Relaxed structures from a DFT study of these cases:
- O in place of one Co atom 0.1 Å below the Co/Si-terminated CoSi(100) surface
- O in place of one Co atom 0.9 Å below the Co/Si-terminated CoSi(100) surface
- O in place of one Co atom 3.0 Å below the Co/Si-terminated CoSi(100) surface
- O in place of one Co atom 4.3 Å below the Co/Si-terminated CoSi(100) surface

They can include metastable forms, forms that only their symmetry keeps from distorting, and reference structures, such as a clean host or a free molecule. Many lattices were held, and may come from another functional. Learned potentials proposed many of the starting structures, and made any amorphous part.

A slab (39 Co, 1 O and 40 Si atoms), relaxed in rev-vdW-DF2 with the first 24 atoms held:
80
Lattice="8.833 0 0 0 8.833 0 0 0 23.3" pbc="T T F"
Co 3.776 1.568 5.5
Co 8.193 1.568 5.5
Co 3.776 5.985 5.5
Co 8.193 5.985 5.5
Si 2.903 3.722 5.555
Si 7.319 3.722 5.555
Si 2.903 8.139 5.555
Si 7.319 8.139 5.555
Si 1.514 1.514 6.374
Si 5.93 1.514 6.374
Co 0.64 3.776 6.428
Co 5.056 3.776 6.428
Si 1.514 5.93 6.374
Si 5.93 5.93 6.374
Co 0.64 8.193 6.428
Co 5.056 8.193 6.428
Co 2.848 2.848 7.708
Co 7.265 2.848 7.708
Co 2.848 7.265 7.708
Co 7.265 7.265 7.708
Si 3.722 0.695 7.763
Si 8.139 0.695 7.763
Si 3.722 5.111 7.763
Si 8.139 5.111 7.763
Co 1.578 0.634 8.634
Co 5.989 0.631 8.629
Si 0.691 2.895 8.563
Si 5.102 2.892 8.567
Co 1.578 5.048 8.633
Co 5.99 5.05 8.632
Si 0.689 7.308 8.563
Si 5.102 7.307 8.565
Co 3.768 1.554 9.926
Co 8.198 1.557 9.91
Co 3.776 5.971 9.927
Co 8.2 5.969 9.922
Si 2.904 3.711 9.985
Si 7.324 3.715 9.963
Si 2.898 8.121 9.976
Si 7.316 8.123 9.965
Si 1.517 1.516 10.792
Si 5.927 1.502 10.776
Co 0.652 3.771 10.825
Co 5.054 3.761 10.831
Si 1.518 5.918 10.793
Si 5.927 5.916 10.787
Co 0.647 8.177 10.822
Co 5.048 8.171 10.838
Co 7.259 2.845 12.092
Co 2.828 7.241 12.14
Co 7.256 7.247 12.107
Si 3.716 0.673 12.181
Si 8.139 0.674 12.154
Co 2.831 2.854 12.167
Si 3.721 5.088 12.216
Si 8.154 5.091 12.209
Co 6.018 0.622 12.979
Co 1.565 0.679 13.024
Si 0.665 2.916 12.99
Si 5.149 2.911 13.002
Co 5.99 5.093 13.021
Si 0.674 7.327 12.976
Si 5.092 7.301 13.006
Co 1.573 5.022 13.088
Co 3.811 1.552 14.241
Co 8.127 1.592 14.254
Co 8.175 5.98 14.325
Co 3.691 5.953 14.376
Si 7.413 3.757 14.486
Si 2.892 8.21 14.546
Si 7.287 8.153 14.533
Si 2.927 3.714 14.643
Co 5.177 3.8 15.103
Si 1.503 6.156 15.133
Co 0.636 8.245 15.096
Co 5.084 8.207 15.096
Si 1.327 1.543 15.201
Si 5.916 1.579 15.156
Si 5.896 6.031 15.174
O 1.93 2.974 15.853

A slab (39 Co, 1 O and 40 Si atoms), relaxed in rev-vdW-DF2 with the first 24 atoms held:
80
Lattice="8.833 0 0 0 8.833 0 0 0 23.3" pbc="T T F"
Co 3.776 1.568 5.5
Co 8.193 1.568 5.5
Co 3.776 5.985 5.5
Co 8.193 5.985 5.5
Si 2.903 3.722 5.555
Si 7.319 3.722 5.555
Si 2.903 8.139 5.555
Si 7.319 8.139 5.555
Si 1.514 1.514 6.374
Si 5.93 1.514 6.374
Co 0.64 3.776 6.428
Co 5.056 3.776 6.428
Si 1.514 5.93 6.374
Si 5.93 5.93 6.374
Co 0.64 8.193 6.428
Co 5.056 8.193 6.428
Co 2.848 2.848 7.708
Co 7.265 2.848 7.708
Co 2.848 7.265 7.708
Co 7.265 7.265 7.708
Si 3.722 0.695 7.763
Si 8.139 0.695 7.763
Si 3.722 5.111 7.763
Si 8.139 5.111 7.763
Co 1.576 0.632 8.632
Co 5.992 0.631 8.632
Si 0.688 2.892 8.567
Si 5.104 2.893 8.565
Co 1.575 5.044 8.631
Co 5.995 5.048 8.632
Si 0.689 7.308 8.565
Si 5.103 7.311 8.566
Co 3.778 1.552 9.919
Co 8.197 1.555 9.92
Co 3.778 5.971 9.92
Co 8.2 5.967 9.92
Si 2.906 3.708 9.97
Si 7.325 3.708 9.978
Si 2.904 8.13 9.976
Si 7.318 8.126 9.967
Si 1.508 1.499 10.791
Si 5.925 1.51 10.786
Co 5.059 3.762 10.821
Si 1.519 5.911 10.785
Si 5.927 5.922 10.78
Co 0.639 8.173 10.827
Co 5.051 8.193 10.838
Co 0.651 3.759 10.851
Co 2.831 2.83 12.102
Co 7.256 2.826 12.119
Co 2.822 7.244 12.116
Co 7.254 7.252 12.106
Si 3.721 0.689 12.235
Si 8.138 0.671 12.193
Si 3.717 5.074 12.197
Si 8.151 5.069 12.192
Co 1.571 0.607 13.007
Co 5.982 0.675 13.023
Si 5.092 2.911 13
Co 6.002 5.071 12.997
Si 0.684 7.278 12.979
Si 5.115 7.329 12.982
Si 0.731 2.89 13.065
Co 1.589 5 13.076
Co 8.197 1.585 14.316
Co 3.76 6.025 14.257
Co 8.118 5.957 14.28
Co 3.625 1.676 14.396
Si 7.391 3.743 14.493
Si 7.28 8.14 14.517
Si 2.844 8.117 14.59
Si 2.847 3.876 14.846
Co 5.129 3.814 15.078
Si 5.882 6.032 15.146
Co 0.615 8.082 15.116
Co 5.066 8.245 15.084
Si 1.463 1.362 15.208
Si 5.877 1.619 15.16
Si 1.375 5.914 15.222
O 1.936 4.586 16.135

A slab (39 Co, 1 O and 40 Si atoms), relaxed in rev-vdW-DF2 with the first 24 atoms held:
80
Lattice="8.833 0 0 0 8.833 0 0 0 23.3" pbc="T T F"
Co 3.776 1.568 5.5
Co 8.193 1.568 5.5
Co 3.776 5.985 5.5
Co 8.193 5.985 5.5
Si 2.903 3.722 5.555
Si 7.319 3.722 5.555
Si 2.903 8.139 5.555
Si 7.319 8.139 5.555
Si 1.514 1.514 6.374
Si 5.93 1.514 6.374
Co 0.64 3.776 6.428
Co 5.056 3.776 6.428
Si 1.514 5.93 6.374
Si 5.93 5.93 6.374
Co 0.64 8.193 6.428
Co 5.056 8.193 6.428
Co 2.848 2.848 7.708
Co 7.265 2.848 7.708
Co 2.848 7.265 7.708
Co 7.265 7.265 7.708
Si 3.722 0.695 7.763
Si 8.139 0.695 7.763
Si 3.722 5.111 7.763
Si 8.139 5.111 7.763
Co 1.577 0.632 8.634
Co 5.989 0.631 8.629
Si 0.691 2.891 8.566
Si 5.102 2.892 8.565
Co 1.578 5.046 8.632
Co 5.991 5.047 8.631
Si 0.693 7.308 8.563
Si 5.102 7.31 8.565
Co 3.772 1.558 9.925
Co 8.2 1.552 9.917
Co 3.773 5.977 9.921
Co 8.2 5.969 9.916
Si 2.898 3.703 9.982
Si 7.319 3.705 9.969
Si 2.907 8.142 9.989
Si 7.318 8.125 9.965
Si 1.523 1.499 10.803
Si 5.925 1.503 10.776
Co 0.651 3.748 10.838
Co 5.049 3.749 10.837
Si 1.519 5.915 10.788
Si 5.929 5.918 10.775
Co 0.647 8.169 10.827
Co 5.052 8.186 10.836
Co 7.251 2.824 12.107
Co 2.843 7.258 12.136
Co 7.252 7.254 12.104
Si 8.137 0.662 12.169
Co 2.872 2.823 12.177
Si 3.742 5.109 12.172
Si 8.14 5.082 12.168
Si 3.754 0.705 12.296
Co 1.578 0.626 13.028
Co 5.984 0.649 13.009
Si 5.074 2.84 13.04
Si 0.694 2.872 13.003
Co 1.596 5.031 13.007
Co 5.995 5.063 12.98
Si 0.692 7.294 12.983
Si 5.104 7.305 12.991
Co 8.092 1.55 14.284
Co 3.721 5.95 14.325
Co 8.151 5.987 14.267
Si 3.04 3.703 14.425
Si 7.312 3.731 14.46
Si 7.288 8.135 14.512
Si 2.87 8.114 14.562
Si 5.774 1.588 15.121
Co 0.575 3.83 15.104
Co 5.173 3.815 15.105
Si 5.904 6.02 15.147
Co 0.649 8.135 15.131
Co 5.062 8.186 15.084
Si 1.289 1.413 15.165
Si 1.477 5.975 15.157
O 2.26 2.726 15.67

A slab (39 Co, 1 O and 40 Si atoms), relaxed in rev-vdW-DF2 with the first 24 atoms held:
80
Lattice="8.833 0 0 0 8.833 0 0 0 23.3" pbc="T T F"
Co 3.776 1.568 5.5
Co 8.193 1.568 5.5
Co 3.776 5.985 5.5
Co 8.193 5.985 5.5
Si 2.903 3.722 5.555
Si 7.319 3.722 5.555
Si 2.903 8.139 5.555
Si 7.319 8.139 5.555
Si 1.514 1.514 6.374
Si 5.93 1.514 6.374
Co 0.64 3.776 6.428
Co 5.056 3.776 6.428
Si 1.514 5.93 6.374
Si 5.93 5.93 6.374
Co 0.64 8.193 6.428
Co 5.056 8.193 6.428
Co 2.848 2.848 7.708
Co 7.265 2.848 7.708
Co 2.848 7.265 7.708
Co 7.265 7.265 7.708
Si 3.722 0.695 7.763
Si 8.139 0.695 7.763
Si 3.722 5.111 7.763
Si 8.139 5.111 7.763
Co 1.567 0.645 8.628
Co 5.99 0.64 8.616
Si 0.675 2.89 8.574
Si 5.111 2.908 8.567
Co 1.564 5.048 8.637
Si 0.684 7.316 8.568
Si 5.107 7.307 8.552
Co 6.01 5.059 8.653
Co 3.78 1.566 9.903
Co 3.792 5.975 9.91
Co 8.188 5.993 9.949
Si 2.896 8.126 9.944
Co 8.178 1.519 9.962
Si 2.911 3.724 9.968
Si 7.322 3.705 9.988
Si 7.293 8.091 9.99
Si 1.533 1.517 10.771
Si 5.925 1.515 10.778
Co 0.638 3.765 10.836
Co 5.074 3.791 10.826
Si 1.508 5.929 10.785
Si 6.003 6.016 10.847
Co 0.666 8.174 10.835
Co 5.042 8.185 10.796
Co 7.272 2.834 12.142
Co 2.839 2.86 12.12
Co 2.866 7.256 12.088
Si 3.709 0.701 12.156
Si 8.241 0.737 12.241
Si 3.733 5.094 12.172
Si 8.129 5.157 12.178
O 7.292 8.213 12.843
Si 5.101 7.284 12.91
Co 1.594 0.655 13.011
Co 5.858 0.717 12.984
Si 0.706 2.939 13.025
Si 5.109 2.93 12.987
Co 1.612 5.07 13.021
Co 6.015 5.094 12.984
Si 0.806 7.29 13.034
Co 3.749 1.576 14.301
Co 8.248 5.947 14.347
Co 3.757 5.99 14.299
Co 8.201 1.634 14.387
Si 2.938 3.744 14.542
Si 2.937 8.162 14.529
Si 7.361 3.776 14.564
Si 7.394 8.171 14.641
Co 5.145 8.202 15.033
Co 5.139 3.81 15.1
Si 5.967 6.041 15.091
Co 0.739 8.215 15.121
Si 1.533 1.596 15.195
Si 5.929 1.603 15.152
Co 0.76 3.8 15.15
Si 1.544 6.009 15.213

A slab (39 Co, 1 O and 40 Si atoms), relaxed in rev-vdW-DF2 with the first 24 atoms held:
80
Lattice="8.833 0 0 0 8.833 0 0 0 23.3" pbc="T T F"
Co 3.776 1.568 5.5
Co 8.193 1.568 5.5
Co 3.776 5.985 5.5
Co 8.193 5.985 5.5
Si 2.903 3.722 5.555
Si 7.319 3.722 5.555
Si 2.903 8.139 5.555
Si 7.319 8.139 5.555
Si 1.514 1.514 6.374
Si 5.93 1.514 6.374
Co 0.64 3.776 6.428
Co 5.056 3.776 6.428
Si 1.514 5.93 6.374
Si 5.93 5.93 6.374
Co 0.64 8.193 6.428
Co 5.056 8.193 6.428
Co 2.848 2.848 7.708
Co 7.265 2.848 7.708
Co 2.848 7.265 7.708
Co 7.265 7.265 7.708
Si 3.722 0.695 7.763
Si 8.139 0.695 7.763
Si 3.722 5.111 7.763
Si 8.139 5.111 7.763
Co 1.579 0.638 8.622
Co 5.999 0.619 8.631
Si 0.688 2.898 8.556
Si 5.105 2.897 8.565
Co 1.565 5.061 8.642
Co 5.998 5.056 8.65
Si 0.677 7.319 8.573
Si 5.11 7.301 8.564
Co 3.783 1.547 9.915
Co 8.193 1.564 9.902
Co 3.788 5.98 9.926
Si 2.905 3.718 9.963
Si 7.306 3.699 9.962
Co 8.168 5.981 9.958
Si 2.905 8.125 9.96
Si 7.288 8.087 10.047
Si 1.53 1.513 10.764
Si 5.928 1.491 10.776
Co 0.644 3.748 10.806
Co 5.05 3.764 10.827
Si 1.471 5.949 10.793
Co 0.636 8.213 10.816
Co 5.079 8.155 10.848
Si 5.993 5.969 10.869
Si 8.16 0.755 12.147
Co 2.824 2.849 12.119
Co 7.233 2.841 12.118
Si 8.078 5.033 12.149
Co 2.842 7.257 12.108
Si 3.722 0.673 12.178
Si 3.691 5.082 12.175
Si 5.146 7.253 12.933
Co 1.567 0.653 13.012
Co 5.989 0.689 12.979
Si 0.683 2.916 12.988
Si 5.072 2.872 12.986
Co 5.96 5.008 13.006
Co 1.51 5.116 12.993
Si 0.73 7.373 13.052
O 7.798 7.368 13.21
Co 3.71 1.54 14.307
Co 8.149 1.564 14.303
Co 3.716 5.965 14.288
Co 8.099 5.818 14.358
Si 2.864 3.734 14.52
Si 2.941 8.129 14.495
Si 7.264 3.685 14.604
Si 7.392 8.242 14.717
Co 5.175 8.142 15.02
Si 5.866 1.578 15.15
Co 5.046 3.747 15.107
Co 0.665 3.795 15.091
Si 1.486 1.633 15.162
Si 5.864 5.937 15.161
Si 1.482 6.001 15.175
Co 0.78 8.236 15.239

A slab (39 Co, 1 O and 40 Si atoms), relaxed in rev-vdW-DF2 with the first 24 atoms held:
80
Lattice="8.833 0 0 0 8.833 0 0 0 23.3" pbc="T T F"
Co 3.776 1.568 5.5
Co 8.193 1.568 5.5
Co 3.776 5.985 5.5
Co 8.193 5.985 5.5
Si 2.903 3.722 5.555
Si 7.319 3.722 5.555
Si 2.903 8.139 5.555
Si 7.319 8.139 5.555
Si 1.514 1.514 6.374
Si 5.93 1.514 6.374
Co 0.64 3.776 6.428
Co 5.056 3.776 6.428
Si 1.514 5.93 6.374
Si 5.93 5.93 6.374
Co 0.64 8.193 6.428
Co 5.056 8.193 6.428
Co 2.848 2.848 7.708
Co 7.265 2.848 7.708
Co 2.848 7.265 7.708
Co 7.265 7.265 7.708
Si 3.722 0.695 7.763
Si 8.139 0.695 7.763
Si 3.722 5.111 7.763
Si 8.139 5.111 7.763
Si 5.124 7.286 8.502
Co 1.545 0.642 8.623
Co 6.011 0.643 8.633
Si 0.675 2.891 8.564
Si 5.09 2.868 8.569
Co 1.556 5.045 8.623
Co 5.989 5.003 8.592
Si 0.685 7.305 8.571
Co 3.752 1.498 9.934
Co 8.175 1.556 9.925
Co 3.584 5.943 9.946
Co 8.16 5.974 9.932
Si 2.852 3.683 9.98
Si 7.281 3.673 9.967
Si 2.807 8.16 10.044
Si 7.368 8.156 9.976
O 5.056 7.218 10.262
Si 5.851 1.435 10.814
Si 1.467 1.503 10.801
Co 0.594 3.75 10.842
Co 5.005 3.773 10.817
Si 6.006 5.843 10.777
Si 1.445 5.904 10.825
Co 0.614 8.177 10.867
Si 3.734 0.584 12.131
Co 2.802 2.813 12.122
Co 7.198 2.837 12.127
Si 8.087 0.674 12.204
Si 3.661 5.096 12.2
Si 8.11 5.082 12.229
Co 2.764 7.258 12.178
Co 7.255 7.278 12.153
Co 1.539 0.649 13.029
Co 5.931 0.629 13.001
Si 0.651 2.887 13.01
Si 5.056 2.909 12.985
Co 1.523 5.065 13.048
Co 5.917 5.121 12.98
Si 0.633 7.32 13.049
Si 5.031 7.36 13.011
Co 3.689 1.562 14.281
Co 8.088 1.572 14.317
Co 3.664 5.986 14.338
Co 8.088 5.974 14.346
Si 2.844 3.724 14.534
Si 7.256 3.745 14.53
Si 7.266 8.157 14.539
Si 2.844 8.164 14.571
Co 0.63 3.785 15.121
Co 5.044 3.809 15.083
Co 0.63 8.215 15.146
Co 5.053 8.223 15.142
Si 1.432 1.589 15.176
Si 5.837 1.612 15.163
Si 1.415 6.009 15.206
Si 5.833 6.02 15.17

A slab (39 Co, 1 O and 40 Si atoms), relaxed in rev-vdW-DF2 with the first 24 atoms held:
80
Lattice="8.833 0 0 0 8.833 0 0 0 23.3" pbc="T T F"
Co 3.776 1.568 5.5
Co 8.193 1.568 5.5
Co 3.776 5.985 5.5
Co 8.193 5.985 5.5
Si 2.903 3.722 5.555
Si 7.319 3.722 5.555
Si 2.903 8.139 5.555
Si 7.319 8.139 5.555
Si 1.514 1.514 6.374
Si 5.93 1.514 6.374
Co 0.64 3.776 6.428
Co 5.056 3.776 6.428
Si 1.514 5.93 6.374
Si 5.93 5.93 6.374
Co 0.64 8.193 6.428
Co 5.056 8.193 6.428
Co 2.848 2.848 7.708
Co 7.265 2.848 7.708
Co 2.848 7.265 7.708
Co 7.265 7.265 7.708
Si 3.722 0.695 7.763
Si 8.139 0.695 7.763
Si 3.722 5.111 7.763
Si 8.139 5.111 7.763
Co 1.56 0.659 8.616
Si 0.688 2.897 8.564
Si 5.109 2.885 8.571
Co 1.582 5.044 8.622
Co 5.996 5.039 8.627
Si 0.686 7.321 8.568
Si 5.107 7.325 8.579
Co 5.995 0.609 8.683
Co 3.793 1.521 9.945
Co 8.206 1.572 9.926
Co 3.809 5.99 9.895
Co 8.198 5.965 9.913
Si 2.88 8.14 9.942
Si 2.914 3.713 9.967
Si 7.321 3.713 9.981
Si 7.325 8.137 10
Si 1.542 1.502 10.796
Si 5.938 1.503 10.827
Co 0.653 3.756 10.831
Co 5.07 3.778 10.83
Si 1.486 5.89 10.756
Si 5.955 5.923 10.778
Co 0.643 8.202 10.818
O 4.383 8.02 11.95
Co 2.87 2.89 12.122
Co 7.299 2.885 12.143
Co 2.723 7.147 12.061
Co 7.335 7.259 12.103
Si 8.2 0.712 12.204
Si 3.868 0.812 12.164
Si 3.755 5.111 12.217
Si 8.181 5.101 12.222
Co 1.66 0.664 13.006
Si 0.74 2.923 13.012
Si 5.17 2.962 13.04
Co 6.008 5.141 13.025
Si 0.702 7.362 13.035
Co 6.145 0.776 13.101
Co 1.592 5.09 13.058
Si 5.368 7.349 13.175
Co 3.776 1.597 14.302
Co 8.225 1.642 14.35
Co 3.773 6.036 14.337
Co 8.175 6.03 14.342
Si 2.941 3.773 14.538
Si 7.352 3.794 14.584
Si 2.929 8.192 14.592
Si 7.383 8.23 14.613
Co 0.736 3.834 15.129
Co 5.126 3.837 15.145
Si 1.546 1.622 15.179
Si 5.926 1.672 15.246
Si 1.51 6.055 15.197
Co 0.734 8.256 15.151
Co 5.145 8.281 15.156
Si 5.921 6.02 15.284
